Relaxed structures from a DFT study of TiN (Fm-3m); under a constant hydrostatic pressure of 4 GPa, in shear on (110) along [1-10]

They can include metastable forms, forms that only their symmetry keeps from distorting, and reference structures, such as a clean host or a free molecule. Many lattices were held, and may come from another functional.

The crystal (TiN), relaxed in r2SCAN with the lattice free, under a hydrostatic pressure of 4 GPa:
{"group": "Fm-3m", "cell": {"a": 4.213}, "sites": [["N", "4b", 0, 0, 0.5], ["Ti", "4a", 0, 0, 0]]}

The crystal (TiN), relaxed in r2SCAN with its shear strain held at 1.4% and its other strains free, under a hydrostatic pressure of 4 GPa:
{"group": "Fmmm", "cell": {"a": 4.184, "b": 4.213, "c": 4.243}, "sites": [["N", "4b", 0, 0, 0.5], ["Ti", "4a", 0, 0, 0]]}

The crystal (TiN), relaxed in r2SCAN with its shear strain held at 3.5% and its other strains free, under a hydrostatic pressure of 4 GPa:
{"group": "C2/m", "cell": {"a": 4.144, "b": 4.212, "c": 2.98, "beta": 133.94}, "sites": [["N", "2b", 0, 0.5, 0], ["Ti", "2a", 0, 0, 0]]}

The crystal (TiN), relaxed in r2SCAN with its shear strain held at 7% and its other strains free, under a hydrostatic pressure of 4 GPa:
{"group": "C2/m", "cell": {"a": 4.086, "b": 4.211, "c": 2.985, "beta": 132.79}, "sites": [["N", "2b", 0, 0.5, 0], ["Ti", "2a", 0, 0, 0]]}

The crystal (TiN), relaxed in r2SCAN with its shear strain held at 10.5% and its other strains free, under a hydrostatic pressure of 4 GPa:
{"group": "C2/m", "cell": {"a": 4.039, "b": 4.206, "c": 2.99, "beta": 131.53}, "sites": [["N", "2b", 0, 0.5, 0], ["Ti", "2a", 0, 0, 0]]}

The crystal (TiN), relaxed in r2SCAN with its shear strain held at 14% and its other strains free, under a hydrostatic pressure of 4 GPa:
{"group": "C2/m", "cell": {"a": 4.003, "b": 4.198, "c": 2.996, "beta": 130.11}, "sites": [["N", "2b", 0, 0.5, 0], ["Ti", "2a", 0, 0, 0]]}

The crystal (TiN), relaxed in r2SCAN with its shear strain held at 17.5% and its other strains free, under a hydrostatic pressure of 4 GPa:
{"group": "C2/m", "cell": {"a": 3.978, "b": 4.185, "c": 3.002, "beta": 128.58}, "sites": [["N", "2b", 0, 0.5, 0], ["Ti", "2a", 0, 0, 0]]}

The crystal (TiN), relaxed in r2SCAN with its shear strain held at 24.5% and its other strains free, under a hydrostatic pressure of 4 GPa:
{"group": "C2/m", "cell": {"a": 3.954, "b": 4.151, "c": 3.02, "beta": 125.38}, "sites": [["N", "2b", 0, 0.5, 0], ["Ti", "2a", 0, 0, 0]]}

The crystal (TiN), relaxed in r2SCAN with its shear strain held at 28% and its other strains free, under a hydrostatic pressure of 4 GPa:
{"group": "C2/m", "cell": {"a": 3.951, "b": 4.133, "c": 3.027, "beta": 123.71}, "sites": [["N", "2b", 0, 0.5, 0], ["Ti", "2a", 0, 0, 0]]}

The crystal (TiN), relaxed in r2SCAN with its shear strain held at 21% and its other strains free, under a hydrostatic pressure of 4 GPa:
{"group": "C2/m", "cell": {"a": 3.962, "b": 4.168, "c": 3.01, "beta": 127.0}, "sites": [["N", "2b", 0, 0.5, 0], ["Ti", "2a", 0, 0, 0]]}

The crystal (TiN), relaxed in PBEsol with the lattice free, under a hydrostatic pressure of 4 GPa:
{"group": "Fm-3m", "cell": {"a": 4.186}, "sites": [["N", "4b", 0, 0, 0.5], ["Ti", "4a", 0, 0, 0]]}

The crystal (TiN), relaxed in PBEsol with its shear strain held at 1.4% and its other strains free, under a hydrostatic pressure of 4 GPa:
{"group": "Fmmm", "cell": {"a": 4.157, "b": 4.186, "c": 4.216}, "sites": [["N", "4b", 0, 0, 0.5], ["Ti", "4a", 0, 0, 0]]}

The crystal (TiN), relaxed in PBEsol with its shear strain held at 3.5% and its other strains free, under a hydrostatic pressure of 4 GPa:
{"group": "C2/m", "cell": {"a": 4.117, "b": 4.185, "c": 2.961, "beta": 133.94}, "sites": [["N", "2b", 0, 0.5, 0], ["Ti", "2a", 0, 0, 0]]}

The crystal (TiN), relaxed in PBEsol with its shear strain held at 7% and its other strains free, under a hydrostatic pressure of 4 GPa:
{"group": "C2/m", "cell": {"a": 4.06, "b": 4.184, "c": 2.964, "beta": 132.77}, "sites": [["N", "2b", 0, 0.5, 0], ["Ti", "2a", 0, 0, 0]]}

The crystal (TiN), relaxed in PBEsol with its shear strain held at 10.5% and its other strains free, under a hydrostatic pressure of 4 GPa:
{"group": "C2/m", "cell": {"a": 4.013, "b": 4.179, "c": 2.968, "beta": 131.47}, "sites": [["N", "2b", 0, 0.5, 0], ["Ti", "2a", 0, 0, 0]]}

The crystal (TiN), relaxed in PBEsol with its shear strain held at 14% and its other strains free, under a hydrostatic pressure of 4 GPa:
{"group": "C2/m", "cell": {"a": 3.978, "b": 4.172, "c": 2.973, "beta": 130.02}, "sites": [["N", "2b", 0, 0.5, 0], ["Ti", "2a", 0, 0, 0]]}

The crystal (TiN), relaxed in PBEsol with its shear strain held at 17.5% and its other strains free, under a hydrostatic pressure of 4 GPa:
{"group": "C2/m", "cell": {"a": 3.954, "b": 4.158, "c": 2.977, "beta": 128.44}, "sites": [["N", "2b", 0, 0.5, 0], ["Ti", "2a", 0, 0, 0]]}

The crystal (TiN), relaxed in PBEsol with its shear strain held at 24.5% and its other strains free, under a hydrostatic pressure of 4 GPa:
{"group": "C2/m", "cell": {"a": 3.933, "b": 4.125, "c": 2.992, "beta": 125.2}, "sites": [["N", "2b", 0, 0.5, 0], ["Ti", "2a", 0, 0, 0]]}

The crystal (TiN), relaxed in PBEsol with its shear strain held at 28% and its other strains free, under a hydrostatic pressure of 4 GPa:
{"group": "C2/m", "cell": {"a": 3.93, "b": 4.108, "c": 2.998, "beta": 123.49}, "sites": [["N", "2b", 0, 0.5, 0], ["Ti", "2a", 0, 0, 0]]}

The crystal (TiN), relaxed in PBEsol with its shear strain held at 21% and its other strains free, under a hydrostatic pressure of 4 GPa:
{"group": "C2/m", "cell": {"a": 3.94, "b": 4.142, "c": 2.984, "beta": 126.85}, "sites": [["N", "2b", 0, 0.5, 0], ["Ti", "2a", 0, 0, 0]]}

The crystal (TiN), relaxed in RPBE with the lattice free, under a hydrostatic pressure of 4 GPa:
{"group": "Fm-3m", "cell": {"a": 4.251}, "sites": [["N", "4b", 0, 0, 0.5], ["Ti", "4a", 0, 0, 0]]}

The crystal (TiN), relaxed in RPBE with its shear strain held at 1.4% and its other strains free, under a hydrostatic pressure of 4 GPa:
{"group": "Fmmm", "cell": {"a": 4.223, "b": 4.251, "c": 4.282}, "sites": [["N", "4b", 0, 0, 0.5], ["Ti", "4a", 0, 0, 0]]}

The crystal (TiN), relaxed in RPBE with its shear strain held at 3.5% and its other strains free, under a hydrostatic pressure of 4 GPa:
{"group": "C2/m", "cell": {"a": 4.182, "b": 4.251, "c": 3.008, "beta": 133.95}, "sites": [["N", "2b", 0, 0.5, 0], ["Ti", "2a", 0, 0, 0]]}

The crystal (TiN), relaxed in RPBE with its shear strain held at 7% and its other strains free, under a hydrostatic pressure of 4 GPa:
{"group": "C2/m", "cell": {"a": 4.124, "b": 4.249, "c": 3.012, "beta": 132.8}, "sites": [["N", "2b", 0, 0.5, 0], ["Ti", "2a", 0, 0, 0]]}

The crystal (TiN), relaxed in RPBE with its shear strain held at 10.5% and its other strains free, under a hydrostatic pressure of 4 GPa:
{"group": "C2/m", "cell": {"a": 4.077, "b": 4.244, "c": 3.019, "beta": 131.54}, "sites": [["N", "2b", 0, 0.5, 0], ["Ti", "2a", 0, 0, 0]]}

The crystal (TiN), relaxed in RPBE with its shear strain held at 14% and its other strains free, under a hydrostatic pressure of 4 GPa:
{"group": "C2/m", "cell": {"a": 4.042, "b": 4.236, "c": 3.027, "beta": 130.15}, "sites": [["N", "2b", 0, 0.5, 0], ["Ti", "2a", 0, 0, 0]]}

The crystal (TiN), relaxed in RPBE with its shear strain held at 17.5% and its other strains free, under a hydrostatic pressure of 4 GPa:
{"group": "C2/m", "cell": {"a": 4.018, "b": 4.22, "c": 3.035, "beta": 128.65}, "sites": [["N", "2b", 0, 0.5, 0], ["Ti", "2a", 0, 0, 0]]}

The crystal (TiN), relaxed in RPBE with its shear strain held at 24.5% and its other strains free, under a hydrostatic pressure of 4 GPa:
{"group": "C2/m", "cell": {"a": 3.995, "b": 4.184, "c": 3.063, "beta": 125.61}, "sites": [["N", "2b", 0, 0.5, 0], ["Ti", "2a", 0, 0, 0]]}

The crystal (TiN), relaxed in RPBE with its shear strain held at 21% and its other strains free, under a hydrostatic pressure of 4 GPa:
{"group": "C2/m", "cell": {"a": 4.003, "b": 4.202, "c": 3.048, "beta": 127.14}, "sites": [["N", "2b", 0, 0.5, 0], ["Ti", "2a", 0, 0, 0]]}
